Relaxed structures from a DFT study of these cases:
- a 2-atom Mo cluster on bare cubic TaN(100), distorted
- a single Mo adatom on bare cubic TaN(100), distorted
- a 3-atom Mo cluster on bare cubic TaN(100), distorted
- a 4-atom Mo cluster on bare cubic TaN(100), distorted
- a 5-atom Mo cluster on bare cubic TaN(100), distorted
- a 6-atom Mo cluster on bare cubic TaN(100), distorted

They can include metastable forms and reference structures, such as a clean host or a free molecule. Learned potentials proposed many of the starting structures, and made any amorphous part.

A slab (Mo6N48Ta48, net moment 0.8 μB), relaxed in r2SCAN+rVV10 with the first 32 atoms held:
102
Lattice="12.4087 0 0 0 12.4087 0 0 0 23.4" pbc="T T F"
N 0 0 2
N 3.102 0 2
N 6.204 0 2
N 9.307 0 2
Ta 1.551 1.551 2
Ta 4.653 1.551 2
Ta 7.755 1.551 2
Ta 10.858 1.551 2
N 0 3.102 2
N 3.102 3.102 2
N 6.204 3.102 2
N 9.307 3.102 2
Ta 1.551 4.653 2
Ta 4.653 4.653 2
Ta 7.755 4.653 2
Ta 10.858 4.653 2
N 0 6.204 2
N 3.102 6.204 2
N 6.204 6.204 2
N 9.307 6.204 2
Ta 1.551 7.755 2
Ta 4.653 7.755 2
Ta 7.755 7.755 2
Ta 10.858 7.755 2
N 0 9.306 2
N 3.102 9.306 2
N 6.204 9.306 2
N 9.307 9.306 2
Ta 1.551 10.858 2
Ta 4.653 10.858 2
Ta 7.755 10.858 2
Ta 10.858 10.858 2
Ta 9.161 0.023 4.131
N 4.648 1.378 4.137
N 1.58 1.708 4.141
Ta 3.293 3.1 4.114
Ta 9.503 3.059 4.103
Ta 12.234 3.071 4.101
N 1.562 4.504 4.091
N 7.785 4.468 4.15
N 4.678 4.819 4.142
Ta 0.175 6.233 4.085
Ta 2.942 6.225 4.148
Ta 9.137 6.21 4.128
N 4.673 7.575 4.143
N 7.788 7.95 4.121
Ta 3.279 9.284 4.132
Ta 9.508 9.308 4.123
N 1.584 10.661 4.12
N 7.798 10.689 4.124
N 4.646 11.037 4.119
N 10.859 11.029 4.125
Ta 2.943 12.399 4.132
N 10.873 1.367 4.23
N 7.769 1.724 4.176
N 10.86 4.789 4.163
Ta 6.34 6.196 4.234
N 10.845 7.582 4.159
N 1.587 7.927 4.221
Ta 6.09 9.319 4.23
Ta 0.15 12.405 4.242
Ta 6.341 0.011 4.262
Ta 6.09 3.084 4.272
Ta 12.3 9.287 4.255
N 3.094 3.067 6.249
N 12.402 3.122 6.195
N 0.001 6.152 6.199
Ta 7.686 7.75 6.205
Ta 4.747 10.838 6.217
Ta 10.933 10.787 6.221
Ta 1.516 10.934 6.214
Ta 7.665 10.882 6.218
Ta 7.727 1.489 6.301
Ta 4.764 1.598 6.317
N 9.31 3.11 6.26
Ta 1.566 4.65 6.324
Ta 7.675 4.698 6.258
N 3.145 6.238 6.287
Ta 10.991 7.823 6.35
Ta 4.764 7.866 6.271
Ta 1.484 1.434 6.354
Ta 4.806 4.59 6.359
N 9.265 6.296 6.353
N 3.111 9.331 6.392
N 9.317 9.299 6.409
N 9.314 12.332 6.374
N 3.137 12.396 6.396
Ta 10.867 1.479 6.546
Ta 10.714 4.793 6.492
Ta 1.428 7.821 6.465
N 6.329 3.087 6.647
N 6.168 6.231 6.617
N 12.353 12.343 6.609
N 6.18 0.001 6.701
N 6.264 9.334 6.717
N 0.07 9.401 6.668
Mo 0.008 3.286 8.245
Mo 9.825 3.05 8.258
Mo 2.849 3.314 8.312
Mo 2.919 5.833 8.328
Mo 0.168 5.978 8.251
Mo 1.464 4.565 9.868

A slab (Mo6N48Ta48, net moment 0.8 μB), relaxed in RPBE with the first 32 atoms held:
102
Lattice="12.4087 0 0 0 12.4087 0 0 0 23.4" pbc="T T F"
N 0 0 2
N 3.102 0 2
N 6.204 0 2
N 9.307 0 2
Ta 1.551 1.551 2
Ta 4.653 1.551 2
Ta 7.755 1.551 2
Ta 10.858 1.551 2
N 0 3.102 2
N 3.102 3.102 2
N 6.204 3.102 2
N 9.307 3.102 2
Ta 1.551 4.653 2
Ta 4.653 4.653 2
Ta 7.755 4.653 2
Ta 10.858 4.653 2
N 0 6.204 2
N 3.102 6.204 2
N 6.204 6.204 2
N 9.307 6.204 2
Ta 1.551 7.755 2
Ta 4.653 7.755 2
Ta 7.755 7.755 2
Ta 10.858 7.755 2
N 0 9.306 2
N 3.102 9.306 2
N 6.204 9.306 2
N 9.307 9.306 2
Ta 1.551 10.858 2
Ta 4.653 10.858 2
Ta 7.755 10.858 2
Ta 10.858 10.858 2
Ta 9.473 3.073 4.138
Ta 12.254 3.085 4.138
N 1.554 4.513 4.141
Ta 0.139 6.224 4.136
N 1.575 10.679 4.148
Ta 2.965 0.001 4.185
Ta 9.181 0.023 4.174
N 4.645 1.403 4.187
N 1.561 1.704 4.198
N 7.762 1.711 4.205
Ta 3.257 3.103 4.163
N 7.779 4.493 4.174
N 4.663 4.802 4.2
N 10.852 4.791 4.218
Ta 2.964 6.22 4.175
Ta 9.168 6.225 4.179
N 4.672 7.59 4.182
N 10.854 7.603 4.21
N 7.761 7.93 4.171
Ta 3.255 9.283 4.185
Ta 9.457 9.302 4.173
N 7.779 10.714 4.174
N 4.644 11.023 4.162
N 10.857 11.009 4.154
Ta 0.137 0.001 4.27
Ta 6.313 0.018 4.297
N 10.872 1.388 4.27
Ta 6.098 3.092 4.315
Ta 6.31 6.197 4.284
N 1.57 7.904 4.266
Ta 6.094 9.319 4.263
Ta 12.31 9.283 4.298
N 3.115 3.072 6.345
N 9.291 3.106 6.342
N 12.392 3.121 6.281
Ta 7.68 4.702 6.34
N 0.004 6.179 6.3
Ta 7.684 7.762 6.3
Ta 10.918 10.798 6.295
Ta 1.518 10.904 6.291
Ta 4.727 10.858 6.306
Ta 7.666 10.877 6.312
Ta 4.735 1.546 6.403
Ta 7.708 1.485 6.388
Ta 1.572 4.65 6.409
N 3.134 6.245 6.367
Ta 4.736 7.84 6.372
Ta 10.946 7.83 6.434
Ta 1.514 1.455 6.463
Ta 4.784 4.627 6.458
N 9.258 6.302 6.467
Ta 1.468 7.842 6.544
N 3.111 9.34 6.516
N 9.298 9.311 6.537
N 9.305 12.336 6.479
N 3.128 12.38 6.531
Ta 10.855 1.485 6.62
Ta 10.717 4.783 6.567
N 6.286 3.087 6.732
N 12.372 12.356 6.696
N 6.187 6.239 6.756
N 6.232 9.331 6.836
N 0.041 9.392 6.789
N 6.19 12.397 6.867
Mo 9.792 3.058 8.366
Mo 0.007 3.298 8.359
Mo 2.843 3.305 8.438
Mo 0.167 5.992 8.379
Mo 2.897 5.901 8.454
Mo 1.487 4.576 10.018
